Relaxed structures: R-3m Bi4Se3(0001) on Fm-3m HfO2(111)

3 cells of Bi4Se3(0001) on 4 of HfO2(111), with [1-100] along [10-1]; the film is strained by −3.8% and −3.8% in the plane and +6.5% along its normal. The learned potential PET-MAD placed the film on the substrate, for up to three pairs of terminations. DFT then relaxed up to 6 Å on each side of the interface, with the rest of the substrate held and the rest of the film rigid, and the same atoms of each slab alone.

The interface (12 Bi, 28 Hf, 56 O and 9 Se atoms), relaxed in r2SCAN+rVV10:
105
Lattice="7.1247 0 0 -3.5624 6.1702 0 0 0 48" pbc="T T F"
O 0.002 2.056 7.186
O 3.564 2.056 7.186
O -1.779 5.141 7.186
O 1.783 5.141 7.186
Hf 1.778 3.079 7.985
Hf 5.341 3.079 7.985
Hf -0.003 6.164 7.985
Hf 3.559 6.164 7.985
O 1.782 1.027 8.718
O 5.344 1.027 8.718
O 0.001 4.112 8.718
O 3.563 4.112 8.718
O 1.781 3.083 10.119
O 5.344 3.083 10.119
O 0 6.168 10.119
O 3.562 6.168 10.119
Hf 1.775 1.026 10.861
Hf 5.337 1.026 10.861
Hf -0.006 4.111 10.861
Hf 3.556 4.111 10.861
O 0 2.055 11.589
O 3.562 2.055 11.589
O -1.782 5.14 11.589
O 1.781 5.14 11.589
O 1.781 1.028 13.056
O 5.343 1.028 13.056
O 0 4.114 13.056
O 3.562 4.114 13.056
Hf 0 2.057 13.784
Hf 3.562 2.057 13.784
Hf -1.781 5.142 13.784
Hf 1.781 5.142 13.784
O 0 0 14.511
O 3.562 0 14.511
O -1.781 3.085 14.511
O 1.781 3.085 14.511
O 0 2.057 15.965
O 3.562 2.057 15.965
O -1.781 5.142 15.965
O 1.781 5.142 15.965
Hf 0 0 16.692
Hf 3.562 0 16.692
Hf -1.781 3.085 16.692
Hf 1.781 3.085 16.692
O 1.781 1.028 17.419
O 5.343 1.028 17.419
O 0 4.114 17.419
O 3.562 4.114 17.419
O 0 0 18.874
O 3.562 0 18.874
O -1.781 3.085 18.874
O 1.781 3.085 18.874
Hf 1.781 1.028 19.601
Hf 5.343 1.028 19.601
Hf 0 4.114 19.601
Hf 3.562 4.114 19.601
O 0 2.057 20.328
O 3.562 2.057 20.328
O -1.781 5.142 20.328
O 1.781 5.142 20.328
O 1.789 1.048 21.813
O 5.333 1.05 21.811
O -0.003 4.1 21.779
O 3.563 4.088 21.794
Hf -0.002 2.061 22.526
Hf 3.562 2.061 22.517
Hf -1.78 5.14 22.536
Hf 1.775 5.14 22.534
O 3.558 6.144 23.234
O -1.763 3.115 23.294
O 1.762 3.116 23.287
O -0.001 6.136 23.261
O 3.56 2.037 24.631
O 0.003 1.998 24.66
O -1.8 5.189 24.7
O 1.791 5.184 24.698
Hf 3.558 0.031 25.407
Hf 1.78 3.072 25.405
Hf 5.343 3.074 25.413
Hf 3.553 6.165 25.392
O -0.007 4.066 26.146
O 1.82 1.077 26.221
O 5.314 1.071 26.208
O 3.553 4.084 26.173
Bi 0.184 0.861 29.171
Bi 3.953 2.917 29.195
Bi 0.284 5.17 29.172
Bi 1.47 2.999 30.835
Bi -2.079 5.062 30.988
Bi 5.054 0.931 31.126
Se 2.642 0.926 33.815
Se -0.905 2.983 33.818
Se 2.651 5.022 33.817
Bi 0.276 0.924 35.409
Bi 3.838 2.98 35.409
Bi 0.276 5.037 35.409
Se 5.027 0.923 37.302
Se 1.465 2.98 37.302
Se -2.097 5.037 37.302
Bi 2.654 0.923 39.277
Bi -0.909 2.979 39.277
Bi 2.654 5.036 39.277
Se 0.278 0.92 40.832
Se 3.84 2.977 40.832
Se 0.278 5.034 40.832

The strained slab of R-3m Bi4Se3(0001) alone (12 Bi and 9 Se atoms), relaxed in r2SCAN+rVV10:
21
Lattice="7.1247 0 0 -3.5624 6.1702 0 0 0 25.6" pbc="T T F"
Bi 0.199 0.923 6.975
Bi 3.761 2.98 6.975
Bi 0.199 5.037 6.975
Bi 4.96 0.942 8.78
Bi 1.397 2.998 8.78
Bi -2.165 5.055 8.78
Se 2.581 0.931 11.609
Se -0.982 2.987 11.609
Se 2.581 5.044 11.609
Bi 0.207 0.935 13.2
Bi 3.77 2.992 13.2
Bi 0.207 5.048 13.2
Se 4.959 0.934 15.092
Se 1.397 2.991 15.092
Se -2.166 5.048 15.092
Bi 2.586 0.934 17.067
Bi -0.977 2.991 17.067
Bi 2.586 5.048 17.067
Se 0.209 0.932 18.623
Se 3.772 2.989 18.623
Se 0.209 5.045 18.623

The interface (12 Bi, 28 Hf, 56 O and 9 Se atoms), relaxed in r2SCAN+rVV10:
105
Lattice="7.1247 0 0 -3.5624 6.1702 0 0 0 48" pbc="T T F"
O 0.002 2.056 7.246
O 3.564 2.056 7.246
O -1.779 5.141 7.246
O 1.783 5.141 7.246
Hf 1.778 3.079 8.044
Hf 5.341 3.079 8.044
Hf -0.003 6.164 8.044
Hf 3.559 6.164 8.044
O 1.782 1.027 8.777
O 5.344 1.027 8.777
O 0.001 4.112 8.777
O 3.563 4.112 8.777
O 1.781 3.083 10.178
O 5.344 3.083 10.178
O 0 6.168 10.178
O 3.562 6.168 10.178
Hf 1.775 1.026 10.921
Hf 5.337 1.026 10.921
Hf -0.006 4.111 10.921
Hf 3.556 4.111 10.921
O 0 2.055 11.648
O 3.562 2.055 11.648
O -1.782 5.14 11.648
O 1.781 5.14 11.648
O 1.781 1.028 13.116
O 5.343 1.028 13.116
O 0 4.114 13.116
O 3.562 4.114 13.116
Hf 0 2.057 13.843
Hf 3.562 2.057 13.843
Hf -1.781 5.142 13.843
Hf 1.781 5.142 13.843
O 0 0 14.57
O 3.562 0 14.57
O -1.781 3.085 14.57
O 1.781 3.085 14.57
O 0 2.057 16.024
O 3.562 2.057 16.024
O -1.781 5.142 16.024
O 1.781 5.142 16.024
Hf 0 0 16.752
Hf 3.562 0 16.752
Hf -1.781 3.085 16.752
Hf 1.781 3.085 16.752
O 1.781 1.028 17.479
O 5.343 1.028 17.479
O 0 4.114 17.479
O 3.562 4.114 17.479
O 0 0 18.933
O 3.562 0 18.933
O -1.781 3.085 18.933
O 1.781 3.085 18.933
Hf 1.781 1.028 19.66
Hf 5.343 1.028 19.66
Hf 0 4.114 19.66
Hf 3.562 4.114 19.66
O 0 2.057 20.387
O 3.562 2.057 20.387
O -1.781 5.142 20.387
O 1.781 5.142 20.387
O 5.348 1.038 21.837
O 1.776 1.009 21.874
O -0.025 4.114 21.865
O 3.587 4.121 21.858
Hf -0.004 2.055 22.588
Hf 3.567 2.054 22.591
Hf -1.783 5.139 22.575
Hf 1.781 5.145 22.596
O 3.597 0.008 23.329
O 7.084 0.006 23.342
O 1.792 3.1 23.291
O 5.337 3.054 23.356
O 0.057 2.075 24.729
O 3.511 2.052 24.742
O -1.779 5.161 24.688
O 1.766 5.102 24.762
Hf 1.791 3.08 25.45
Hf 0.012 0.005 25.465
Hf -1.776 3.095 25.47
Hf -0.024 6.158 25.465
O 5.369 1.049 26.191
O 3.595 4.113 26.24
O 1.774 0.983 26.286
O -0.064 4.131 26.264
Se 0.969 2.929 29.145
Se 4.474 0.874 29.168
Se -2.604 5.022 29.16
Bi 2.133 0.889 30.722
Bi -1.427 2.951 30.704
Bi 2.136 4.997 30.706
Se -0.259 0.89 32.675
Se 3.337 2.954 32.668
Se -0.238 4.984 32.666
Bi 4.51 0.886 34.577
Bi 0.948 2.943 34.577
Bi -2.615 5 34.577
Se 2.135 0.887 36.16
Se -1.427 2.943 36.16
Se 2.135 5 36.16
Bi -0.256 0.898 38.969
Bi 3.307 2.955 38.969
Bi -0.256 5.012 38.969
Bi 4.496 0.899 40.8
Bi 0.933 2.956 40.8
Bi -2.629 5.013 40.8

The strained slab of R-3m Bi4Se3(0001) alone (12 Bi and 9 Se atoms), relaxed in r2SCAN+rVV10:
21
Lattice="7.1247 0 0 -3.5624 6.1702 0 0 0 25.6" pbc="T T F"
Se 4.502 0.873 6.982
Se 0.939 2.929 6.981
Se -2.623 4.986 6.981
Bi 2.129 0.877 8.532
Bi -1.433 2.933 8.533
Bi 2.13 4.99 8.533
Se -0.248 0.873 10.491
Se 3.314 2.93 10.491
Se -0.248 4.987 10.491
Bi 4.502 0.872 12.401
Bi 0.939 2.929 12.401
Bi -2.623 4.985 12.401
Se 2.127 0.872 13.985
Se -1.436 2.929 13.985
Se 2.127 4.986 13.985
Bi -0.264 0.884 16.794
Bi 3.298 2.941 16.794
Bi -0.264 4.997 16.794
Bi 4.487 0.885 18.625
Bi 0.925 2.941 18.625
Bi -2.638 4.998 18.625
